Relaxed structures from a DFT study of these cases:
- an O vacancy with 2 N in place of 2 O beside it near the interface of amorphous Al2O3 on bixbyite In2O3(001)
- an O vacancy near the interface of amorphous Al2O3 on bixbyite In2O3(001)

They can include metastable forms and reference structures, such as a clean host or a free molecule. Learned potentials proposed many of the starting structures, and made any amorphous part.

A periodic cell (Al44In48N2O135, charge +2), relaxed in r2SCAN:
229
Lattice="10.1571 0 0 0 10.1571 0 0 0 26.5713" pbc="T T T"
O 8.808 6.342 0.006
O 6.55 4.087 0.072
O 1.991 4.519 0.266
O 3.896 9.478 0.323
In 2.689 7.783 0.957
In 7.894 2.705 1.115
In 0.107 4.964 1.093
In 0.222 9.84 1.065
In 5.303 0.571 1.242
In 2.721 2.783 1.235
In 7.616 7.762 1.157
In 5.358 5.438 1.265
O 9.323 1.248 2.082
O 1.219 6.445 2.129
O 6.317 9.101 2.137
O 4.226 4.024 2.218
O 4.015 6.792 2.334
O 1.731 9.172 2.403
O 3.676 1.331 2.537
O 8.753 4.134 2.48
O 6.803 6.338 2.528
O 9.088 8.667 2.468
O 6.519 1.748 2.608
O 1.381 3.637 2.671
In 7.832 0.122 3.32
In 2.673 5.242 3.308
In 0.488 7.756 3.644
In 9.989 2.667 3.676
In 5.529 7.754 3.67
In 4.929 2.666 3.758
In 2.677 0.144 3.984
In 7.797 5.212 4.058
O 1.357 1.687 4.821
O 6.452 3.661 4.83
O 9.115 6.797 4.796
O 4.011 8.713 4.757
O 8.753 1.256 4.865
O 3.663 4.123 4.898
O 1.736 6.34 4.871
O 6.801 9.182 4.856
O 6.326 6.423 5.237
O 1.26 9.094 5.203
O 4.114 1.319 5.274
O 9.211 4.012 5.257
In 0.16 0.473 6.209
In 2.693 2.683 6.209
In 7.784 2.672 6.222
In 5.226 4.878 6.229
In 0.165 5.565 6.201
In 2.678 7.758 6.2
In 7.762 7.761 6.199
In 5.237 9.945 6.202
O 6.346 1.332 7.198
O 1.265 4.02 7.195
O 4.103 6.416 7.182
O 9.191 9.097 7.18
O 8.734 6.331 7.547
O 3.654 9.177 7.546
O 1.725 1.254 7.571
O 9.113 1.698 7.641
O 6.796 4.09 7.562
O 1.344 6.792 7.635
O 6.422 8.724 7.629
O 4.027 3.635 7.67
In 7.76 0.137 8.398
In 2.68 5.211 8.396
In 0.5 2.671 8.737
In 4.871 7.76 8.727
In 9.952 7.75 8.731
In 5.572 2.663 8.761
In 2.691 0.135 9.086
In 7.775 5.205 9.071
O 6.412 6.781 9.834
O 4.034 1.687 9.921
O 9.112 3.617 9.871
O 3.628 6.339 9.932
O 1.329 8.723 9.87
O 8.722 9.18 9.946
O 6.798 1.228 9.984
O 1.715 4.103 9.975
O 1.25 1.326 10.334
O 6.374 4.009 10.312
O 9.191 6.402 10.323
O 4.103 9.104 10.336
In 5.225 5.544 11.219
In 7.735 7.747 11.247
In 5.202 0.48 11.335
In 2.674 2.649 11.292
In 7.785 2.666 11.282
In 0.13 4.84 11.269
In 2.662 7.763 11.25
In 0.126 9.955 11.27
O 4.135 3.989 12.177
O 1.199 6.386 12.343
O 6.318 9.082 12.303
O 9.229 1.336 12.395
O 8.755 4.08 12.639
O 6.783 6.325 12.592
O 3.993 6.782 12.619
O 1.657 9.132 12.64
O 6.452 1.739 12.711
O 1.351 3.599 12.736
O 9.088 8.721 12.662
O 3.589 1.282 12.777
In 7.753 0.077 13.413
In 2.692 5.232 13.352
In 4.853 2.744 13.834
In 5.497 7.638 13.812
In 0.416 7.709 13.814
In 10.014 2.722 13.906
In 7.869 5.292 14.114
In 2.602 0.01 14.181
O 3.655 4.193 14.834
O 8.891 6.983 14.881
N 4.251 9.083 14.871
O 6.675 3.628 15.041
O 6.968 9.047 15.116
O 8.765 1.149 15.184
O 2.161 6.421 15.23
N 5.543 1.322 15.315
O 1.334 1.487 15.258
O 6.142 6.201 15.286
O 9.283 4.108 15.354
O 1.08 8.973 15.429
Al 7.267 2.065 15.685
Al 5.525 9.79 15.952
Al 8.032 7.996 16.059
Al 0.001 0.143 16.159
Al 6.093 4.781 16.297
Al 3.017 5.025 16.275
O 1.462 4.088 16.461
Al 1.662 7.338 16.703
Al 1.555 2.375 16.828
Al 9.998 4.847 16.789
O 9.14 9.059 16.988
O 4.635 4.181 17.102
O 0.069 6.569 17.23
O 7.225 2.098 17.441
O 7.556 4.862 17.406
O 7.095 7.558 17.481
O 0.534 1.13 17.599
O 2.839 6.191 17.648
O 5.655 9.837 17.66
O 1.464 8.557 18.035
O 2.445 2.817 18.374
O 9.747 3.898 18.366
Al 9.872 8.102 18.422
Al 4.185 3.284 18.542
Al 7.569 6.231 18.545
Al 7.975 3.334 18.554
Al 6.532 0.893 18.698
Al 5.919 8.322 18.737
O 4.169 8.025 19.033
Al 0.758 0.701 19.334
O 5.002 1.872 19.329
Al 1.084 3.618 19.404
Al 3.342 6.26 19.415
Al 2.616 8.742 19.377
O 8.923 6.917 19.525
O 6.252 6.712 19.569
O 2.479 0.306 19.745
O 6.887 4.122 19.71
O 4.251 4.621 19.657
O 9.77 9.51 19.671
O 6.877 9.559 19.704
O 7.764 1.801 19.801
O 0.354 2.197 20.215
O 1.873 4.899 20.275
O 2.078 7.344 20.297
Al 5.915 5.41 20.708
Al 3.966 1.051 20.768
Al 8.313 9.708 20.751
Al 6.484 2.694 20.886
O 4.27 6.298 21.251
Al 8.588 6.739 21.328
Al 3.675 4.266 21.428
O 3.105 2.501 21.494
Al 9.28 2.312 21.578
O 5.594 1.278 21.675
Al 1.665 6.191 21.676
O 5.428 3.98 21.796
O 7.3 5.69 21.837
O 3.76 9.53 21.763
O 7.934 8.329 21.855
O 9.126 0.574 22.001
O 7.767 2.998 22.069
O 10.067 6.099 22.05
Al 3.992 7.758 22.234
O 0.156 3.406 22.527
O 2.502 4.698 22.709
Al 1.837 2.872 22.826
O 1.474 0.986 22.905
O 2.39 7.396 22.869
Al 6.957 4.237 23.128
Al 2.928 0.029 23.187
Al 10.151 0.098 23.404
Al 5.755 1.202 23.442
Al 6.957 8.279 23.4
Al 9.964 4.951 23.462
O 5.229 7.752 23.515
O 0.092 8.593 23.951
O 6.92 10.03 23.968
O 4.123 0.953 24.08
O 6.185 2.744 24.143
O 8.432 4.652 24.212
O 6.115 5.395 24.193
O 7.95 7.338 24.474
O 1.68 3.161 24.6
O 0.863 5.889 24.587
Al 1.755 7.739 24.559
O 2.501 9.386 24.643
O 9.497 1.084 24.772
Al 4.843 6.397 24.92
Al 2.35 4.892 25.154
O 4.139 4.598 25.329
Al 7.483 5.746 25.347
Al 7.936 0.37 25.379
O 3.141 6.824 25.439
Al 9.449 7.77 25.409
Al 0.492 2.263 25.581
Al 5.307 3.274 25.579
Al 3.254 0.493 25.74
O 6.024 6.753 26.309
O 0.891 8.091 26.313
O 8.615 9.162 26.307
O 4.25 2.018 26.419
O 1.617 1.182 26.522
O 6.946 1.214 26.497
O 9.617 3.244 26.558

A periodic cell (Al44In48N2O135, charge +2), relaxed in r2SCAN:
229
Lattice="10.1571 0 0 0 10.1571 0 0 0 26.5713" pbc="T T T"
O 6.674 4.121 0.055
O 2.089 4.543 0.174
O 3.899 9.378 0.314
In 0.152 4.95 1.032
In 2.635 7.743 0.963
In 0.208 9.804 1.078
In 7.929 2.707 1.155
In 2.75 2.761 1.191
In 5.284 5.407 1.166
In 7.612 7.718 1.175
In 5.281 0.518 1.27
O 9.315 1.23 2.085
O 1.2 6.412 2.119
O 6.317 9.075 2.139
O 4.238 3.983 2.209
O 3.983 6.754 2.3
O 1.713 9.132 2.413
O 3.664 1.296 2.539
O 8.792 4.146 2.476
O 6.748 6.287 2.495
O 9.077 8.642 2.474
O 6.516 1.725 2.604
O 1.386 3.616 2.595
In 7.825 0.106 3.338
In 2.671 5.21 3.305
In 9.999 2.671 3.676
In 0.473 7.729 3.658
In 5.504 7.717 3.658
In 4.922 2.642 3.762
In 2.661 0.125 3.991
In 7.776 5.199 4.041
O 3.993 8.687 4.745
O 1.35 1.687 4.813
O 6.441 3.645 4.83
O 9.091 6.784 4.793
O 8.748 1.255 4.865
O 3.651 4.105 4.891
O 1.72 6.322 4.859
O 6.779 9.165 4.851
O 9.198 4.005 5.249
O 6.308 6.407 5.225
O 1.24 9.088 5.206
O 4.098 1.304 5.276
In 0.142 0.469 6.219
In 2.68 2.674 6.22
In 7.771 2.669 6.233
In 5.212 4.869 6.234
In 0.139 5.558 6.213
In 2.659 7.747 6.207
In 7.74 7.751 6.203
In 5.221 9.932 6.207
O 6.326 1.329 7.208
O 1.249 4.016 7.194
O 4.085 6.409 7.185
O 9.164 9.096 7.18
O 8.708 6.327 7.55
O 3.63 9.176 7.537
O 1.703 1.256 7.571
O 9.095 1.696 7.649
O 6.779 4.09 7.569
O 1.315 6.788 7.633
O 6.4 8.717 7.627
O 4.01 3.631 7.669
In 7.736 0.135 8.414
In 2.659 5.211 8.407
In 4.848 7.762 8.737
In 9.916 7.753 8.746
In 0.476 2.679 8.752
In 5.553 2.669 8.779
In 2.667 0.141 9.089
In 7.74 5.221 9.09
O 4.005 1.703 9.941
O 9.083 3.631 9.877
O 3.607 6.343 9.943
O 6.385 6.796 9.855
O 1.296 8.739 9.85
O 6.772 1.241 10.001
O 1.687 4.112 9.977
O 8.683 9.182 9.957
O 1.232 1.338 10.339
O 6.341 4.023 10.326
O 9.146 6.417 10.334
O 4.077 9.116 10.317
In 2.628 7.778 11.241
In 5.169 0.486 11.344
In 2.647 2.664 11.314
In 7.763 2.688 11.302
In 0.094 4.86 11.281
In 5.204 5.566 11.256
In 7.69 7.761 11.3
In 0.104 9.972 11.285
O 4.105 4.007 12.21
O 1.165 6.415 12.326
O 6.228 9.09 12.349
O 9.192 1.364 12.391
O 6.726 6.344 12.631
O 3.951 6.817 12.639
O 1.684 9.155 12.608
O 6.411 1.759 12.723
O 1.313 3.625 12.724
O 8.714 4.108 12.66
O 9.068 8.764 12.659
O 3.584 1.295 12.815
In 7.705 0.099 13.42
In 2.636 5.263 13.354
In 0.421 7.747 13.836
In 4.83 2.794 13.884
In 9.978 2.76 13.924
In 5.389 7.614 13.93
In 2.654 0.013 14.195
In 7.822 5.309 14.158
O 8.843 7.051 14.789
O 3.579 4.241 14.857
O 6.84 9.015 15.041
O 6.67 3.633 15.083
O 8.717 1.209 15.169
N 5.586 1.289 15.23
O 2.048 6.498 15.214
O 1.298 1.68 15.295
O 6.048 6.139 15.298
N 3.898 8.806 15.347
O 1.051 9.203 15.277
O 9.314 4.182 15.374
Al 7.214 2.063 15.755
Al 5.375 9.757 15.88
Al 8.06 8.077 15.995
Al 10.151 0.288 16.108
Al 6.02 4.753 16.344
Al 2.992 5.121 16.282
Al 2.514 7.846 16.326
O 1.45 4.279 16.65
Al 9.938 4.944 16.83
Al 1.489 2.518 16.887
O 9.153 9.168 16.89
O 4.584 4.056 17.113
O 7.472 4.836 17.427
O 9.529 6.568 17.363
O 7.055 7.66 17.351
O 7.288 2.083 17.52
O 3.288 6.427 17.462
O 0.497 1.216 17.605
O 5.665 9.919 17.569
O 1.543 8.506 17.789
Al 7.776 6.377 18.319
Al 9.897 8.163 18.276
O 9.73 3.955 18.439
O 2.37 2.853 18.474
Al 7.96 3.428 18.499
Al 4.133 3.253 18.594
Al 5.947 8.336 18.604
Al 6.511 0.86 18.703
O 4.227 8.231 19.046
Al 2.573 8.761 19.22
Al 0.729 0.772 19.33
O 4.952 1.819 19.346
Al 3.778 6.447 19.287
O 6.17 6.541 19.262
Al 1.052 3.642 19.533
O 8.835 7.106 19.593
O 6.852 9.461 19.624
O 9.798 9.546 19.592
O 2.424 0.287 19.709
O 6.842 3.929 19.733
O 4.161 4.634 19.67
O 7.718 1.53 19.973
O 2.128 7.253 20.023
O 0.296 2.216 20.275
Al 5.944 5.339 20.587
O 1.801 4.759 20.656
Al 8.266 9.867 20.653
Al 3.93 1.017 20.754
Al 6.494 2.593 20.929
O 4.392 6.399 21.151
Al 8.482 6.861 21.312
Al 1.497 6.369 21.418
O 3.077 2.452 21.491
Al 3.628 4.252 21.491
O 5.551 1.236 21.717
Al 9.315 2.319 21.693
O 3.716 9.519 21.75
O 5.423 3.972 21.775
O 7.23 5.742 21.785
O 7.873 8.454 21.851
O 9.155 0.571 22.031
O 9.977 6.174 22.001
O 7.778 3.016 22.095
Al 3.994 7.764 22.175
O 0.216 3.413 22.638
O 2.342 7.329 22.701
Al 1.914 2.815 22.929
O 1.47 0.944 22.952
Al 6.864 4.258 23.082
O 2.848 4.46 23.088
Al 2.919 10.15 23.186
Al 10.142 0.055 23.409
Al 9.907 4.993 23.409
Al 6.961 8.357 23.382
Al 5.711 1.195 23.467
O 5.22 7.829 23.494
O 0.077 8.54 23.94
O 6.893 10.061 24.017
O 4.095 0.903 24.117
O 6.152 2.746 24.138
O 8.351 4.708 24.151
O 5.973 5.378 24.225
O 0.883 5.826 24.508
O 7.889 7.345 24.465
Al 1.728 7.621 24.468
O 2.523 9.259 24.601
O 1.75 3.001 24.704
O 9.494 1.039 24.796
Al 4.9 6.626 24.88
Al 2.477 4.791 24.962
O 3.17 6.711 25.256
Al 7.918 0.386 25.406
Al 7.443 5.714 25.368
Al 9.413 7.765 25.403
Al 0.506 2.177 25.603
O 4.244 4.489 25.647
Al 3.236 0.39 25.739
Al 5.436 3.131 25.691
O 6.029 6.806 26.304
O 0.889 8.02 26.286
O 8.594 9.161 26.323
O 6.911 1.3 26.471
O 4.272 1.912 26.456
O 8.803 6.327 26.549
O 1.612 1.073 26.552
O 9.666 3.22 26.56

A periodic cell (Al44In48N2O135, charge +3, net moment 1 μB), relaxed in r2SCAN:
229
Lattice="10.1571 0 0 0 10.1571 0 0 0 26.5713" pbc="T T T"
O 6.708 4.121 0.066
O 2.131 4.527 0.165
O 3.915 9.35 0.321
In 0.198 4.946 1.009
In 2.652 7.732 0.984
In 0.225 9.802 1.072
In 7.966 2.712 1.166
In 2.764 2.765 1.186
In 5.315 5.404 1.181
In 7.636 7.718 1.182
In 5.276 0.502 1.292
O 9.332 1.229 2.078
O 1.226 6.415 2.118
O 6.342 9.078 2.135
O 4.264 3.979 2.196
O 4.011 6.751 2.316
O 1.73 9.139 2.41
O 3.677 1.304 2.542
O 8.823 4.157 2.476
O 6.769 6.294 2.498
O 9.099 8.648 2.47
O 6.535 1.724 2.588
O 1.415 3.624 2.596
In 7.851 0.116 3.331
In 2.689 5.218 3.3
In 0.497 7.741 3.65
In 10.022 2.692 3.666
In 5.521 7.728 3.653
In 4.947 2.655 3.753
In 2.668 0.147 3.986
In 7.806 5.218 4.03
O 4.014 8.713 4.737
O 1.368 1.714 4.811
O 6.461 3.676 4.807
O 9.111 6.807 4.788
O 6.797 9.186 4.837
O 8.769 1.279 4.852
O 3.676 4.13 4.882
O 1.745 6.343 4.858
O 9.227 4.032 5.244
O 6.331 6.434 5.222
O 1.257 9.111 5.199
O 4.106 1.332 5.268
In 0.164 0.506 6.203
In 2.698 2.709 6.206
In 7.795 2.704 6.2
In 5.23 4.904 6.214
In 0.164 5.588 6.196
In 2.679 7.778 6.188
In 7.758 7.781 6.184
In 5.237 9.962 6.176
O 6.343 1.369 7.15
O 1.272 4.057 7.192
O 4.104 6.445 7.189
O 9.184 9.133 7.152
O 6.807 4.127 7.541
O 8.739 6.37 7.542
O 3.639 9.218 7.527
O 1.713 1.299 7.563
O 9.115 1.747 7.64
O 1.342 6.828 7.625
O 6.413 8.755 7.606
O 4.027 3.68 7.655
In 7.748 0.181 8.352
In 2.678 5.257 8.394
In 0.494 2.732 8.735
In 5.576 2.699 8.72
In 4.848 7.819 8.71
In 9.951 7.8 8.709
In 2.678 0.189 9.069
In 7.77 5.259 9.055
O 6.389 6.835 9.807
O 6.787 1.275 9.928
O 4.011 1.762 9.895
O 9.122 3.705 9.892
O 1.308 8.786 9.857
O 8.704 9.233 9.9
O 1.707 4.178 9.975
O 3.591 6.413 9.964
O 1.249 1.403 10.33
O 6.362 4.067 10.277
O 9.185 6.472 10.33
O 4.084 9.159 10.316
In 7.777 2.741 11.23
In 5.186 5.586 11.168
In 7.705 7.823 11.192
In 0.087 10.045 11.221
In 5.176 0.55 11.272
In 2.681 2.731 11.291
In 0.145 4.934 11.29
In 2.628 7.851 11.27
O 4.117 4.092 12.183
O 9.176 1.433 12.327
O 6.254 9.138 12.314
O 1.166 6.47 12.449
O 6.742 6.342 12.511
O 6.416 1.825 12.585
O 8.996 8.855 12.594
O 1.627 9.233 12.601
O 1.363 3.693 12.73
O 8.782 4.187 12.728
O 3.937 6.939 12.715
O 3.607 1.309 12.775
In 7.648 0.214 13.373
In 2.702 5.306 13.449
In 10.019 2.74 13.83
In 4.907 2.778 13.806
In 5.564 7.62 13.751
In 0.242 7.831 13.776
In 7.751 5.365 14.101
In 2.403 0.188 14.171
O 3.695 4.13 14.83
O 8.56 7.197 14.751
O 6.66 3.769 15.014
O 8.598 0.926 15.136
O 0.994 1.492 15.081
N 5.878 1.494 15.25
O 6.3 9.06 15.154
O 5.987 6.242 15.292
O 0.941 9.039 15.283
O 2.33 6.313 15.389
O 9.076 3.539 15.611
Al 7.573 2.315 15.751
Al 10.043 0.149 16.049
N 3.393 0.723 16.046
Al 7.7 8.16 15.989
Al 5.169 0.069 16.098
Al 3.026 4.827 16.334
Al 6.003 4.814 16.301
O 1.526 3.781 16.355
Al 1.886 2.018 16.68
Al 10.069 4.459 16.769
O 10.093 6.199 16.917
Al 1.531 6.924 16.856
O 8.978 9.062 16.914
O 4.614 4.104 17.142
O 7.446 4.839 17.435
O 6.962 7.56 17.429
O 0.644 0.991 17.514
O 7.341 2.074 17.53
O 5.597 9.857 17.701
O 2.654 5.85 17.836
O 1.301 8.325 17.955
O 2.447 2.77 18.444
Al 7.589 6.284 18.432
Al 9.701 8.31 18.409
Al 7.979 3.403 18.535
O 9.758 3.861 18.457
Al 4.177 3.211 18.607
Al 6.54 0.838 18.733
Al 5.846 8.274 18.7
O 4.096 7.899 18.89
Al 2.542 8.658 19.213
Al 0.781 0.748 19.295
O 5.009 1.804 19.365
O 8.908 6.99 19.429
Al 1.143 3.587 19.463
Al 3.378 6.183 19.476
O 6.252 6.612 19.507
O 9.72 9.622 19.636
O 2.466 0.199 19.668
O 4.262 4.546 19.728
O 6.83 9.432 19.671
O 6.89 3.956 19.767
O 7.731 1.522 19.992
O 2.05 7.309 20.217
O 0.367 2.183 20.26
O 1.899 4.806 20.543
Al 5.909 5.317 20.666
Al 8.224 9.9 20.72
Al 3.957 0.979 20.761
Al 6.518 2.588 20.951
O 4.28 6.283 21.229
Al 8.479 6.796 21.259
O 3.099 2.414 21.504
Al 3.674 4.197 21.539
Al 1.499 6.309 21.556
O 5.582 1.2 21.716
Al 9.348 2.309 21.672
O 5.453 3.923 21.834
O 7.226 5.725 21.841
O 7.923 8.402 21.818
O 3.734 9.479 21.752
O 9.954 6.106 21.993
O 9.145 0.576 22.064
O 7.817 3.014 22.093
Al 3.966 7.719 22.203
O 0.241 3.404 22.615
O 2.341 7.311 22.794
O 1.48 0.908 22.948
Al 1.914 2.772 22.934
Al 6.881 4.214 23.125
O 2.797 4.454 23.06
Al 2.929 10.112 23.196
Al 10.146 0.04 23.428
Al 9.889 4.951 23.438
Al 7 8.308 23.36
Al 5.729 1.147 23.465
O 5.247 7.803 23.47
O 0.072 8.527 23.955
O 6.919 10.016 24.003
O 4.112 0.87 24.115
O 6.207 2.687 24.134
O 8.345 4.665 24.191
O 5.936 5.326 24.274
O 0.882 5.793 24.512
O 7.888 7.302 24.472
Al 1.733 7.603 24.53
O 2.537 9.24 24.625
O 1.76 2.971 24.701
O 9.504 1.031 24.808
Al 4.933 6.659 24.881
Al 2.483 4.765 24.964
O 3.205 6.657 25.274
Al 7.917 0.393 25.399
Al 7.442 5.674 25.408
Al 9.402 7.753 25.407
Al 0.518 2.163 25.618
O 4.304 4.36 25.578
Al 5.551 3 25.733
Al 3.25 0.371 25.751
O 6.038 6.799 26.317
O 0.898 7.988 26.287
O 8.589 9.166 26.324
O 6.884 1.359 26.421
O 4.281 1.871 26.468
O 1.625 1.054 26.558
O 9.68 3.211 26.562
O 8.813 6.321 26.561

A periodic cell (Al44In48N2O135, charge +3, net moment 1 μB), relaxed in r2SCAN:
229
Lattice="10.1571 0 0 0 10.1571 0 0 0 26.5713" pbc="T T T"
O 6.693 4.128 0.061
O 2.11 4.513 0.158
O 3.891 9.346 0.294
In 0.184 4.937 1.021
In 2.635 7.726 0.985
In 0.213 9.805 1.08
In 7.948 2.71 1.175
In 2.751 2.756 1.188
In 5.305 5.398 1.196
In 7.624 7.717 1.199
In 5.252 0.487 1.287
O 9.317 1.225 2.077
O 1.223 6.407 2.112
O 6.322 9.07 2.143
O 4.26 3.96 2.197
O 4 6.741 2.318
O 1.724 9.132 2.41
O 3.666 1.288 2.541
O 8.819 4.142 2.484
O 6.768 6.278 2.509
O 9.095 8.639 2.474
O 6.525 1.706 2.575
O 1.407 3.612 2.6
In 7.841 0.101 3.341
In 2.693 5.196 3.311
In 10.029 2.663 3.68
In 0.498 7.721 3.659
In 5.529 7.7 3.676
In 4.948 2.632 3.759
In 2.683 0.114 3.998
In 7.812 5.189 4.048
O 4.024 8.681 4.749
O 1.381 1.678 4.819
O 6.477 3.628 4.82
O 9.126 6.773 4.794
O 6.812 9.148 4.85
O 8.782 1.241 4.858
O 3.687 4.093 4.888
O 1.751 6.313 4.858
O 6.349 6.394 5.235
O 1.275 9.072 5.207
O 4.134 1.29 5.27
O 9.237 3.994 5.252
In 0.184 0.458 6.217
In 2.723 2.659 6.22
In 7.814 2.655 6.224
In 5.255 4.851 6.231
In 0.185 5.54 6.209
In 2.7 7.732 6.203
In 7.783 7.738 6.205
In 5.262 9.924 6.204
O 6.376 1.316 7.19
O 1.296 3.999 7.198
O 4.129 6.395 7.178
O 9.215 9.079 7.18
O 8.764 6.315 7.549
O 3.678 9.159 7.542
O 1.757 1.232 7.574
O 9.148 1.686 7.644
O 6.832 4.076 7.562
O 1.369 6.771 7.632
O 6.449 8.71 7.626
O 4.064 3.614 7.666
In 7.791 0.123 8.396
In 2.712 5.193 8.396
In 9.983 7.736 8.734
In 4.895 7.75 8.725
In 0.542 2.647 8.751
In 5.617 2.65 8.764
In 2.731 0.123 9.094
In 7.809 5.193 9.076
O 6.441 6.775 9.822
O 4.078 1.683 9.929
O 9.16 3.607 9.884
O 3.652 6.333 9.933
O 1.362 8.709 9.872
O 6.842 1.221 9.977
O 1.769 4.077 9.976
O 8.761 9.175 9.95
O 6.423 3.999 10.324
O 9.214 6.389 10.329
O 4.141 9.102 10.341
O 1.303 1.307 10.352
In 5.244 5.533 11.196
In 7.757 7.761 11.231
In 5.248 0.492 11.344
In 2.735 2.629 11.312
In 7.846 2.643 11.284
In 0.189 4.833 11.257
In 2.693 7.77 11.258
In 0.168 9.926 11.284
O 4.188 3.986 12.206
O 1.237 6.382 12.328
O 6.352 9.102 12.313
O 9.294 1.316 12.391
O 6.77 6.344 12.556
O 4.023 6.79 12.623
O 6.517 1.744 12.703
O 1.411 3.599 12.726
O 8.865 4.047 12.686
O 9.106 8.674 12.689
O 1.689 9.126 12.666
O 3.673 1.276 12.828
In 2.73 5.233 13.332
In 7.814 0.087 13.449
In 0.441 7.674 13.836
In 5.499 7.694 13.784
In 10.15 2.636 13.907
In 4.928 2.774 13.878
In 7.864 5.301 13.981
In 2.577 0.041 14.222
O 3.69 4.279 14.871
O 8.973 6.778 14.947
N 4.255 9.126 14.928
O 6.665 3.831 14.953
O 6.989 8.98 15.057
O 8.865 1.031 15.174
N 5.962 1.428 15.224
O 1.528 1.64 15.205
O 2.098 6.489 15.202
O 6.327 6.415 15.341
O 1.013 9.007 15.433
O 9.133 3.606 15.575
Al 7.636 2.387 15.677
Al 5.667 9.898 15.862
Al 7.837 7.741 16.03
Al 9.999 0.007 16.23
Al 2.912 5.094 16.241
Al 6.14 4.918 16.267
O 1.33 4.186 16.396
Al 1.579 7.355 16.701
Al 1.443 2.46 16.79
Al 9.789 4.84 16.825
O 8.99 8.903 16.98
O 4.726 4.288 17.125
O 7.717 4.977 17.302
O 0.057 6.54 17.297
O 7.29 2.248 17.419
O 0.463 1.14 17.543
O 2.844 6.256 17.619
O 6.955 7.5 17.565
O 5.69 9.965 17.59
O 1.364 8.615 17.988
O 2.384 2.937 18.342
Al 9.774 8.045 18.408
Al 4.143 3.393 18.513
O 9.758 3.943 18.456
Al 6.535 1.038 18.621
Al 7.992 3.441 18.59
Al 7.414 6.163 18.69
Al 5.921 8.447 18.73
O 4.144 8.154 18.972
Al 0.693 0.726 19.29
O 4.985 1.998 19.324
Al 3.484 6.414 19.334
Al 2.553 8.808 19.275
Al 1.07 3.639 19.488
O 6.986 4.523 19.61
O 4.16 4.72 19.646
O 8.83 6.93 19.566
O 2.434 0.355 19.687
O 6.174 6.912 19.736
O 9.728 9.522 19.656
O 6.878 9.711 19.666
O 7.654 2.012 19.777
O 2.045 7.339 20.135
O 0.304 2.194 20.232
O 1.802 4.81 20.59
Al 3.897 1.089 20.732
Al 8.291 9.716 20.741
Al 5.838 5.522 20.777
Al 6.4 2.692 20.918
O 4.198 6.334 21.281
Al 8.448 6.758 21.339
O 3.039 2.503 21.463
Al 3.564 4.316 21.472
Al 1.462 6.361 21.501
Al 9.264 2.366 21.616
O 5.532 1.273 21.665
O 5.384 3.999 21.713
O 3.681 9.527 21.733
O 7.886 8.376 21.856
O 9.043 0.62 21.997
O 7.736 3.107 22.023
O 7.148 5.789 21.983
O 9.939 6.123 22.036
Al 3.908 7.781 22.236
O 0.169 3.417 22.596
O 2.261 7.371 22.763
O 1.413 0.941 22.899
Al 1.862 2.823 22.902
Al 6.851 4.255 23.144
O 2.761 4.49 23.058
Al 2.863 0.002 23.172
Al 10.075 0.088 23.391
Al 5.683 1.175 23.424
Al 6.946 8.315 23.392
Al 9.877 4.96 23.464
O 5.197 7.831 23.494
O 0.01 8.58 23.945
O 6.874 10.044 23.981
O 4.065 0.908 24.077
O 6.159 2.719 24.093
O 8.322 4.674 24.206
O 5.896 5.335 24.292
O 0.852 5.82 24.535
O 7.848 7.32 24.494
Al 1.689 7.628 24.521
O 2.503 9.265 24.595
O 1.704 2.996 24.67
O 9.447 1.072 24.77
Al 4.899 6.668 24.901
Al 2.458 4.78 24.96
O 3.168 6.673 25.26
Al 7.878 0.415 25.388
Al 7.415 5.681 25.429
Al 9.366 7.785 25.412
Al 0.484 2.174 25.605
O 4.279 4.362 25.583
Al 3.223 0.38 25.734
Al 5.538 2.994 25.728
O 6.008 6.805 26.332
O 0.869 8.019 26.275
O 8.552 9.198 26.325
O 6.841 1.398 26.389
O 1.595 1.062 26.535
O 4.255 1.864 26.454
O 9.652 3.215 26.562
O 8.792 6.337 26.568
